Relaxed structures: Pnma TiSi(210) on P21/c TaON(100)

1 cell of TiSi(210) on 2 of TaON(100), with [001] along [001]; the film is strained by +3.7% and +3.3% in the plane and −1.2% along its normal. The learned potential PET-MAD placed the film on the substrate, for up to three pairs of terminations. DFT then relaxed up to 6 Å on each side of the interface, with the rest of the substrate held and the rest of the film rigid, and the same atoms of each slab alone.

The interface (32 N, 32 O, 20 Si, 32 Ta and 20 Ti atoms), relaxed in r2SCAN+rVV10:
136
Lattice="0 5.1739 0 -10.0627 0 0 0 0 44.8" pbc="T T F"
O -8.894 0.209 7.011
O -3.862 0.209 7.011
O -8.714 2.797 7.01
O -3.683 2.797 7.01
Ta -7.905 1.401 8.153
Ta -2.874 1.401 8.153
Ta -9.705 3.987 8.156
Ta -4.674 3.987 8.156
N -6.296 0.172 8.744
N -1.264 0.172 8.744
N -6.283 2.757 8.746
N -1.252 2.757 8.746
N -8.768 0.059 9.498
N -3.737 0.059 9.498
N -8.843 2.645 9.499
N -3.812 2.645 9.499
Ta -5.309 1.399 10.113
Ta -0.277 1.399 10.113
Ta -7.27 3.986 10.111
Ta -2.238 3.986 10.111
O -6.667 2.288 11.238
O -1.636 2.288 11.238
O -5.911 4.875 11.237
O -0.88 4.875 11.237
O -9.205 1.373 11.891
O -4.174 1.373 11.891
O -8.403 3.96 11.89
O -3.372 3.96 11.89
Ta -7.772 2.242 12.995
Ta -2.74 2.242 12.995
Ta -9.838 4.829 12.995
Ta -4.807 4.829 12.995
N -6.321 0.995 13.726
N -1.29 0.995 13.726
N -6.257 3.582 13.726
N -1.226 3.582 13.726
N -8.773 0.886 14.285
N -3.742 0.886 14.285
N -8.837 3.473 14.285
N -3.805 3.473 14.285
Ta -5.256 2.226 15.017
Ta -0.225 2.226 15.017
Ta -7.322 4.813 15.017
Ta -2.291 4.813 15.017
O -5.895 0.496 16.141
O -0.864 0.496 16.141
O -6.683 3.083 16.141
O -1.652 3.083 16.141
O -9.199 2.208 16.759
O -4.168 2.208 16.759
O -8.411 4.795 16.759
O -3.379 4.795 16.759
Ta -9.838 0.478 17.883
Ta -4.807 0.478 17.883
Ta -7.772 3.065 17.883
Ta -2.74 3.065 17.883
N -6.321 1.818 18.614
N -1.29 1.818 18.614
N -6.257 4.405 18.614
N -1.226 4.405 18.614
N -8.773 1.709 19.173
N -3.742 1.709 19.173
N -8.837 4.296 19.173
N -3.805 4.296 19.173
Ta -7.322 0.463 19.905
Ta -2.291 0.463 19.905
Ta -5.256 3.049 19.905
Ta -0.225 3.049 19.905
O -5.887 1.314 21.027
O -0.856 1.324 21.029
O -6.686 3.898 21.022
O -1.653 3.912 21.023
O -3.379 0.448 21.645
O -9.2 3.037 21.646
O -8.419 0.441 21.668
O -4.153 3.024 21.667
Ta -9.822 1.325 22.778
Ta -4.793 1.315 22.783
Ta -7.771 3.906 22.771
Ta -2.742 3.905 22.765
N -6.282 0.045 23.445
N -1.185 0.032 23.447
N -6.278 2.643 23.445
N -1.317 2.628 23.456
N -8.765 2.598 24.055
N -3.75 5.161 24.066
N -3.774 2.576 24.17
N -8.783 5.173 24.179
Ta -5.294 3.919 24.734
Ta -0.26 3.894 24.735
Ta -7.309 1.343 24.781
Ta -2.287 1.295 24.785
O -0.659 2.134 25.741
O -5.705 0.477 25.764
O -6.675 3.091 25.905
O -1.64 4.703 25.897
Si -8.04 0.727 27.347
Si -3.006 1.884 27.342
Ti -5.309 0.636 27.616
Ti -0.282 1.971 27.599
Ti -7.292 3.205 27.85
Ti -2.261 4.579 27.851
Si -4.649 3.366 28.064
Si -9.682 4.416 28.062
Si -0.638 0.692 29.772
Si -5.668 1.924 29.777
Ti -8.033 0.669 29.897
Ti -3.001 1.949 29.898
Ti -0.078 3.219 30.363
Ti -5.108 4.57 30.362
Si -7.482 3.337 30.484
Si -2.449 4.453 30.485
Si -3.425 0.745 32.147
Si -8.455 1.869 32.147
Ti -0.775 0.674 32.299
Ti -5.805 1.954 32.3
Ti -2.844 3.25 32.749
Ti -7.871 4.534 32.749
Si -0.184 3.344 32.907
Si -5.224 4.457 32.904
Si -6.172 0.78 34.519
Si -1.14 1.846 34.518
Ti -3.531 0.645 34.708
Ti -8.561 1.975 34.706
Ti -5.579 3.266 35.166
Ti -0.547 4.531 35.166
Si -2.931 3.282 35.275
Si -7.963 4.515 35.275
Ti -6.231 0.687 37.006
Ti -1.198 1.938 37.004
Si -8.9 0.701 37.148
Si -3.869 1.925 37.143
Ti -8.284 3.232 37.374
Ti -3.253 4.57 37.374
Si -5.695 3.372 37.788
Si -0.664 4.429 37.787

The strained slab of Pnma TiSi(210) alone (20 Si and 20 Ti atoms), relaxed in r2SCAN+rVV10:
40
Lattice="0 5.1739 0 -10.0627 0 0 0 0 24" pbc="T T F"
Si -7.769 0.797 6.754
Si -2.737 1.823 6.755
Ti -5.176 0.633 7.138
Ti -0.145 1.988 7.138
Si -4.57 3.287 7.362
Si -9.601 4.508 7.362
Ti -7.234 3.278 7.509
Ti -2.202 4.516 7.511
Si -0.508 0.684 9.232
Si -5.539 1.937 9.233
Ti -7.91 0.67 9.372
Ti -2.878 1.952 9.373
Ti -9.986 3.222 9.801
Ti -4.955 4.573 9.799
Si -7.338 3.351 10.007
Si -2.306 4.443 10.009
Si -3.287 0.755 11.622
Si -8.317 1.863 11.622
Ti -0.629 0.675 11.773
Ti -5.659 1.956 11.775
Ti -2.698 3.251 12.224
Ti -7.725 4.535 12.224
Si -0.038 3.346 12.381
Si -5.078 4.458 12.379
Si -6.026 0.781 13.993
Si -0.994 1.848 13.992
Ti -3.385 0.647 14.182
Ti -8.415 1.977 14.181
Ti -5.433 3.268 14.641
Ti -0.402 4.532 14.64
Si -2.785 3.284 14.749
Si -7.817 4.517 14.749
Ti -6.085 0.688 16.48
Ti -1.052 1.94 16.479
Si -8.754 0.703 16.623
Si -3.723 1.927 16.618
Ti -8.138 3.233 16.849
Ti -3.107 4.571 16.848
Si -5.549 3.373 17.262
Si -0.518 4.431 17.262
